Relaxed structures: P-3m1 MgBr2(0001) on I4/mmm K2HgO2(110)

12 cells of MgBr2(0001) on 4 of K2HgO2(110), with [11-20] along [1-1-1]; the film is strained by +2.5% and −2.1% in the plane and +0.4% along its normal. The learned potential PET-MAD placed the film on the substrate, for up to three pairs of terminations. DFT then relaxed up to 6 Å on each side of the interface, with the rest of the substrate held and the rest of the film rigid, and the same atoms of each slab alone.

The interface (72 Br, 28 Hg, 56 K, 36 Mg and 56 O atoms), relaxed in r2SCAN+rVV10:
248
Lattice="2.7266 6.994 0 -19.0861 6.994 0 0 0 50.4" pbc="T T F"
O -0.002 1.968 7.63
K -2.727 2.414 7.592
K -10.903 4.574 7.594
K -5.45 4.574 7.594
K 0.003 4.574 7.594
O -13.631 5.021 7.63
O -8.178 5.021 7.63
O -2.725 5.021 7.63
Hg -13.629 6.991 7.622
Hg -8.176 6.991 7.622
Hg -2.723 6.991 7.622
O -13.635 8.962 7.63
O -8.182 8.962 7.63
O -2.729 8.962 7.63
K -16.359 9.409 7.592
K -10.906 9.409 7.592
K -5.453 9.409 7.592
K -13.63 11.569 7.594
O -16.358 12.015 7.63
Hg -16.356 13.985 7.622
O -2.732 1.975 10.305
K -8.179 4.604 10.349
K -2.725 4.604 10.349
O -10.906 5.021 10.31
O -5.453 5.021 10.31
O 0.001 5.021 10.31
Hg -16.358 6.994 10.312
Hg -10.905 6.994 10.312
Hg -5.451 6.994 10.312
Hg 0.002 6.994 10.312
O -16.365 8.969 10.305
O -10.912 8.969 10.305
O -5.459 8.969 10.305
K -16.358 11.598 10.349
K -10.905 11.598 10.349
O -13.632 12.014 10.31
K -5.454 2.392 10.351
K -0.001 2.392 10.351
K -13.634 9.386 10.351
K -8.181 9.386 10.351
Hg 0 0 13.07
O 0 1.986 13.07
K -2.727 2.377 13.07
K -10.906 4.617 13.07
K -5.453 4.617 13.07
K 0 4.617 13.07
O -13.633 5.008 13.07
O -8.18 5.008 13.07
O -2.727 5.008 13.07
Hg -13.633 6.994 13.07
Hg -8.18 6.994 13.07
Hg -2.727 6.994 13.07
O -13.633 8.98 13.07
O -8.18 8.98 13.07
O -2.727 8.98 13.07
K -16.36 9.371 13.07
K -10.906 9.371 13.07
K -5.453 9.371 13.07
K -13.633 11.611 13.07
O -16.36 12.002 13.07
O -2.727 1.986 15.797
K -5.453 2.377 15.797
K 0 2.377 15.797
K -8.18 4.617 15.797
K -2.727 4.617 15.797
O -10.906 5.008 15.797
O -5.453 5.008 15.797
O 0 5.008 15.797
Hg -16.36 6.994 15.797
Hg -10.906 6.994 15.797
Hg -5.453 6.994 15.797
Hg 0 6.994 15.797
O -16.36 8.98 15.797
O -10.906 8.98 15.797
O -5.453 8.98 15.797
K -13.633 9.371 15.797
K -8.18 9.371 15.797
K -16.36 11.611 15.797
K -10.906 11.611 15.797
O -13.633 12.002 15.797
Hg 0 0 18.523
O 0 1.986 18.523
K -2.727 2.377 18.523
K -10.906 4.617 18.523
K -5.453 4.617 18.523
K 0 4.617 18.523
O -13.633 5.008 18.523
O -8.18 5.008 18.523
O -2.727 5.008 18.523
Hg -13.633 6.994 18.523
Hg -8.18 6.994 18.523
Hg -2.727 6.994 18.523
O -13.633 8.98 18.523
O -8.18 8.98 18.523
O -2.727 8.98 18.523
K -16.36 9.371 18.523
K -10.906 9.371 18.523
K -5.453 9.371 18.523
K -13.633 11.611 18.523
O -16.36 12.002 18.523
K -5.454 2.383 21.245
K -0.005 2.376 21.241
K -8.184 4.618 21.25
K -2.734 4.614 21.24
K -13.631 9.374 21.241
K -8.182 9.373 21.25
K -16.359 11.614 21.238
O -2.727 1.973 21.281
O -10.908 5.023 21.28
O -5.46 5.025 21.278
O -0.002 5.027 21.252
Hg -16.361 6.993 21.274
Hg -10.908 6.993 21.284
Hg -5.457 6.995 21.275
Hg -0.002 6.997 21.27
O -16.364 8.963 21.258
O -10.906 8.963 21.282
O -5.455 8.965 21.268
K -10.906 11.607 21.25
O -13.633 12.018 21.284
Hg -0.002 0.005 23.944
O 0.003 1.974 23.947
K -0.004 4.574 23.937
O -13.628 5.018 23.944
O -2.727 5.029 23.924
Hg -13.633 6.99 23.929
Hg -8.189 6.991 23.946
Hg -2.73 6.998 23.911
O -13.645 8.959 23.924
O -8.178 8.961 23.946
O -2.732 8.97 23.935
K -16.365 9.425 23.949
O -16.372 12.023 23.931
K -2.73 2.428 24.007
K -10.906 4.573 24.003
K -5.464 4.577 24
O -8.19 5.021 23.954
K -10.905 9.41 24.003
K -5.459 9.405 23.973
K -13.635 11.565 24.003
Br -10.341 6.502 27.249
Br -1.479 1.225 27.335
Br -7.802 3.566 27.274
Br -3.959 4.14 27.322
Br -14.205 5.906 27.341
Br -6.424 7.066 27.26
Br -16.681 8.805 27.332
Br -12.824 9.418 27.322
Br -8.97 9.998 27.272
Br -15.308 12.304 27.338
Br -0.1 4.73 27.35
Br -2.585 7.639 27.364
Mg -8.203 5.72 28.736
Mg -5.705 2.793 28.826
Mg -1.851 3.366 28.84
Mg -12.074 5.131 28.792
Mg -4.333 6.291 28.829
Mg -18.428 7.447 28.829
Mg -14.553 8.039 28.834
Mg -10.71 8.646 28.793
Mg -6.834 9.216 28.759
Mg -17.054 10.955 28.832
Mg -0.487 6.878 28.862
Mg -13.195 11.546 28.86
Br -8.577 7.854 30.248
Br 0.279 2.6 30.32
Br -9.937 4.369 30.256
Br -6.11 4.95 30.29
Br -2.231 5.506 30.343
Br 1.641 6.099 30.334
Br -16.311 6.7 30.345
Br -12.422 7.271 30.306
Br -4.747 8.444 30.307
Br -14.944 10.178 30.335
Br -11.063 10.77 30.328
Br -3.594 2.031 30.351
Br -1.513 1.284 33.568
Br -7.875 3.616 33.568
Br -4.012 4.199 33.568
Br -0.15 4.782 33.568
Br -14.237 5.947 33.568
Br -10.374 6.53 33.568
Br -6.511 7.113 33.568
Br -2.649 7.696 33.568
Br -16.736 8.861 33.568
Br -12.874 9.444 33.568
Br -9.011 10.027 33.568
Br -15.373 12.358 33.568
Mg -5.754 2.843 35.065
Mg -1.892 3.426 35.065
Mg -12.116 5.174 35.065
Mg -8.254 5.757 35.065
Mg -4.391 6.34 35.065
Mg -0.528 6.923 35.065
Mg -18.478 7.506 35.065
Mg -14.616 8.088 35.065
Mg -10.753 8.671 35.065
Mg -6.89 9.254 35.065
Mg -17.115 11.003 35.065
Mg -13.252 11.585 35.065
Br -3.634 2.068 36.56
Br 0.229 2.651 36.56
Br -9.996 4.4 36.56
Br -6.133 4.982 36.56
Br -2.271 5.565 36.56
Br 1.592 6.148 36.56
Br -16.358 6.731 36.56
Br -12.495 7.314 36.56
Br -8.633 7.897 36.56
Br -4.77 8.479 36.56
Br -14.995 10.228 36.56
Br -11.132 10.811 36.56
Br -1.572 1.347 39.814
Br -7.934 3.678 39.814
Br -4.072 4.261 39.814
Br -0.209 4.844 39.814
Br -14.296 6.009 39.814
Br -10.434 6.592 39.814
Br -6.571 7.175 39.814
Br -2.708 7.758 39.814
Br -16.796 8.924 39.814
Br -12.933 9.506 39.814
Br -9.071 10.089 39.814
Br -15.432 12.421 39.814
Mg -5.819 2.911 41.308
Mg -1.957 3.494 41.308
Mg -12.181 5.242 41.308
Mg -8.319 5.825 41.308
Mg -4.456 6.408 41.308
Mg -0.593 6.991 41.308
Mg -18.543 7.574 41.308
Mg -14.681 8.156 41.308
Mg -10.818 8.739 41.308
Mg -6.955 9.322 41.308
Mg -17.18 11.071 41.308
Mg -13.317 11.653 41.308
Br -3.699 2.137 42.811
Br 0.163 2.72 42.811
Br -10.061 4.469 42.811
Br -6.199 5.052 42.811
Br -2.336 5.634 42.811
Br 1.527 6.217 42.811
Br -16.423 6.8 42.811
Br -12.561 7.383 42.811
Br -8.698 7.966 42.811
Br -4.835 8.549 42.811
Br -15.06 10.297 42.811
Br -11.198 10.88 42.811

The strained slab of P-3m1 MgBr2(0001) alone (72 Br and 36 Mg atoms), relaxed in r2SCAN+rVV10:
108
Lattice="2.7266 6.994 0 -19.0861 6.994 0 0 0 28.8" pbc="T T F"
Br -3.971 4.089 6.65
Br -0.109 4.676 6.649
Br -2.609 7.588 6.649
Br -12.835 9.336 6.65
Br -1.471 1.177 6.652
Br -7.834 3.51 6.65
Br -14.199 5.839 6.652
Br -10.335 6.423 6.651
Br -6.47 7.005 6.651
Br -16.698 8.752 6.653
Br -8.971 9.919 6.652
Br -15.338 12.247 6.654
Mg -5.718 2.739 8.152
Mg -1.853 3.323 8.154
Mg -12.08 5.07 8.153
Mg -8.216 5.654 8.153
Mg -4.353 6.234 8.152
Mg -0.492 6.818 8.153
Mg -18.443 7.402 8.157
Mg -14.58 7.984 8.154
Mg -10.716 8.568 8.153
Mg -6.852 9.151 8.154
Mg -17.077 10.9 8.152
Mg -13.218 11.48 8.156
Br -3.599 1.968 9.647
Br 0.265 2.551 9.648
Br -9.962 4.299 9.649
Br -6.099 4.88 9.647
Br 1.625 6.048 9.65
Br -16.324 6.629 9.65
Br -12.461 7.212 9.647
Br -8.597 7.798 9.647
Br -4.735 8.377 9.648
Br -14.959 10.126 9.649
Br -11.098 10.71 9.649
Br -2.236 5.463 9.651
Br -1.522 1.282 12.909
Br -7.884 3.614 12.909
Br -4.021 4.196 12.909
Br -0.159 4.779 12.909
Br -14.246 5.945 12.909
Br -10.384 6.528 12.909
Br -6.521 7.111 12.909
Br -2.658 7.693 12.909
Br -16.746 8.859 12.909
Br -12.883 9.442 12.909
Br -9.02 10.025 12.909
Br -15.382 12.356 12.909
Mg -5.763 2.841 14.405
Mg -1.901 3.423 14.405
Mg -12.126 5.172 14.405
Mg -8.263 5.755 14.405
Mg -4.4 6.338 14.405
Mg -0.538 6.92 14.405
Mg -18.488 7.503 14.405
Mg -14.625 8.086 14.405
Mg -10.762 8.669 14.405
Mg -6.9 9.252 14.405
Mg -17.124 11 14.405
Mg -13.262 11.583 14.405
Br -3.643 2.066 15.901
Br 0.22 2.649 15.901
Br -10.005 4.397 15.901
Br -6.142 4.98 15.901
Br -2.28 5.563 15.901
Br 1.583 6.146 15.901
Br -16.367 6.729 15.901
Br -12.505 7.311 15.901
Br -8.642 7.894 15.901
Br -4.779 8.477 15.901
Br -15.004 10.226 15.901
Br -11.141 10.808 15.901
Br -1.582 1.344 19.155
Br -7.944 3.676 19.155
Br -4.081 4.258 19.155
Br -0.218 4.841 19.155
Br -14.306 6.007 19.155
Br -10.443 6.59 19.155
Br -6.58 7.173 19.155
Br -2.718 7.755 19.155
Br -16.805 8.921 19.155
Br -12.942 9.504 19.155
Br -9.08 10.087 19.155
Br -15.442 12.418 19.155
Mg -5.829 2.909 20.649
Mg -1.966 3.491 20.649
Mg -12.191 5.24 20.649
Mg -8.328 5.823 20.649
Mg -4.465 6.405 20.649
Mg -0.603 6.988 20.649
Mg -18.553 7.571 20.649
Mg -14.69 8.154 20.649
Mg -10.827 8.737 20.649
Mg -6.965 9.32 20.649
Mg -17.189 11.068 20.649
Mg -13.327 11.651 20.649
Br -3.709 2.135 22.151
Br 0.154 2.718 22.151
Br -10.071 4.466 22.151
Br -6.208 5.049 22.151
Br -2.345 5.632 22.151
Br 1.517 6.215 22.151
Br -16.433 6.798 22.151
Br -12.57 7.38 22.151
Br -8.707 7.963 22.151
Br -4.845 8.546 22.151
Br -15.069 10.295 22.151
Br -11.207 10.877 22.151
